Relaxed structures: P4/nmm Ba2OTe(001) on P63mc ZnO(10-10)

2 cells of Ba2OTe(001) on 3 of ZnO(10-10), with [100] along [0001]; the film is strained by +3.2% and −3.8% in the plane and +0.6% along its normal. The learned potential PET-MAD placed the film on the substrate, for up to three pairs of terminations. DFT then relaxed up to 6 Å on each side of the interface, with the rest of the substrate held and the rest of the film rigid, and the same atoms of each slab alone.

The interface (16 Ba, 56 O, 8 Te and 48 Zn atoms), relaxed in r2SCAN+rVV10:
128
Lattice="0 5.2019 0 -9.6961 0 0 0 0 53.76" pbc="T T F"
O -8.083 3.217 7.157
O -4.851 3.217 7.157
O -1.619 3.217 7.157
Zn -8.087 5.027 7.48
Zn -4.855 5.027 7.48
Zn -1.623 5.027 7.48
Zn -6.467 2.608 7.958
Zn -3.235 2.608 7.958
Zn -0.003 2.608 7.958
O -6.471 0.644 8.085
O -3.239 0.644 8.085
O -0.007 0.644 8.085
O -6.465 3.235 9.915
O -3.233 3.235 9.915
O -0.001 3.235 9.915
Zn -6.465 5.194 9.988
Zn -3.233 5.194 9.988
Zn -0.001 5.194 9.988
Zn -8.081 2.624 10.832
Zn -4.849 2.624 10.832
Zn -1.617 2.624 10.832
O -8.081 0.644 10.864
O -4.849 0.644 10.864
O -1.617 0.644 10.864
Zn -8.08 0.002 12.718
Zn -4.848 0.002 12.718
Zn -1.616 0.002 12.718
O -8.08 3.228 12.718
O -4.848 3.228 12.718
O -1.616 3.228 12.718
O -6.464 0.627 13.651
O -3.232 0.627 13.651
O 0 0.627 13.651
Zn -6.464 2.603 13.651
Zn -3.232 2.603 13.651
Zn 0 2.603 13.651
Zn -6.464 0.002 15.517
Zn -3.232 0.002 15.517
Zn 0 0.002 15.517
O -6.464 3.228 15.517
O -3.232 3.228 15.517
O 0 3.228 15.517
O -8.08 0.627 16.45
O -4.848 0.627 16.45
O -1.616 0.627 16.45
Zn -8.08 2.603 16.45
Zn -4.848 2.603 16.45
Zn -1.616 2.603 16.45
Zn -8.08 0.002 18.316
Zn -4.848 0.002 18.316
Zn -1.616 0.002 18.316
O -8.08 3.228 18.316
O -4.848 3.228 18.316
O -1.616 3.228 18.316
O -6.464 0.627 19.249
O -3.232 0.627 19.249
O 0 0.627 19.249
Zn -6.464 2.603 19.249
Zn -3.232 2.603 19.249
Zn 0 2.603 19.249
Zn -6.464 0.002 21.115
Zn -3.232 0.002 21.115
Zn 0 0.002 21.115
O -6.464 3.228 21.115
O -3.232 3.228 21.115
O 0 3.228 21.115
O -8.08 0.627 22.048
O -4.848 0.627 22.048
O -1.616 0.627 22.048
Zn -8.08 2.603 22.048
Zn -4.848 2.603 22.048
Zn -1.616 2.603 22.048
O -8.08 3.219 23.921
O -4.801 3.223 23.922
O -1.662 3.223 23.921
Zn -8.08 5.201 23.921
Zn -4.841 5.196 23.898
Zn -1.623 5.196 23.899
O -6.452 0.619 24.821
O -3.232 0.627 24.814
O -0.012 0.619 24.82
Zn -6.424 2.584 24.778
Zn -0.04 2.584 24.778
Zn -3.232 2.593 24.946
Zn -3.232 5.17 26.649
Zn -6.381 0.004 26.713
Zn -0.083 0.004 26.713
O -6.416 3.226 26.663
O -0.047 3.226 26.663
O -3.232 3.181 26.86
Zn -8.08 2.49 27.198
O -8.08 0.626 27.481
O -4.795 0.585 27.634
O -1.669 0.586 27.633
Zn -4.902 2.526 27.739
Zn -1.561 2.526 27.739
Ba -3.23 0.19 29.861
Ba -8.076 0.166 30.011
Te -5.644 2.831 30.319
Te -0.815 2.831 30.318
O -3.23 0.223 32.416
O -8.078 0.233 32.493
Ba -8.079 2.812 33.238
Ba -3.231 2.811 33.156
Ba -5.629 0.209 33.443
Ba -0.832 0.209 33.442
O -5.654 2.805 34.211
O -0.806 2.805 34.211
Te -8.079 0.205 36.322
Te -3.231 0.205 36.322
Ba -5.655 2.806 36.655
Ba -0.807 2.806 36.655
Ba -8.08 0.205 40.005
Ba -3.232 0.205 40.005
Te -5.655 2.806 40.338
Te -0.807 2.806 40.338
O -8.079 0.205 42.45
O -3.231 0.205 42.45
Ba -8.082 2.806 43.219
Ba -3.233 2.806 43.219
Ba -5.661 0.206 43.454
Ba -0.813 0.206 43.454
O -5.651 2.812 44.243
O -0.803 2.812 44.243
Te -8.076 0.211 46.33
Te -3.228 0.211 46.33
Ba -5.649 2.812 46.63
Ba -0.801 2.812 46.63

The strained slab of P4/nmm Ba2OTe(001) alone (16 Ba, 8 O and 8 Te atoms), relaxed in r2SCAN+rVV10:
32
Lattice="0 5.2019 0 -9.6961 0 0 0 0 30.24" pbc="T T F"
Ba -8.08 0.212 6.819
Ba -3.232 0.212 6.818
Te -5.659 2.812 7.119
Te -0.81 2.812 7.119
O -8.079 0.212 9.208
O -3.231 0.212 9.207
Ba -8.082 2.808 9.994
Ba -3.234 2.806 9.993
Ba -5.657 0.203 10.234
Ba -0.808 0.204 10.233
O -5.657 2.8 11.003
O -0.809 2.8 11.003
Te -8.082 0.2 13.114
Te -3.234 0.2 13.114
Ba -5.658 2.801 13.447
Ba -0.81 2.801 13.447
Ba -8.082 0.201 16.798
Ba -3.234 0.201 16.798
Te -5.658 2.801 17.13
Te -0.81 2.801 17.13
O -8.081 0.201 19.242
O -3.233 0.201 19.242
Ba -8.084 2.801 20.012
Ba -3.236 2.801 20.012
Ba -5.663 0.202 20.246
Ba -0.815 0.202 20.246
O -5.653 2.808 21.036
O -0.805 2.808 21.036
Te -8.079 0.206 23.122
Te -3.231 0.206 23.122
Ba -5.652 2.807 23.422
Ba -0.804 2.807 23.422
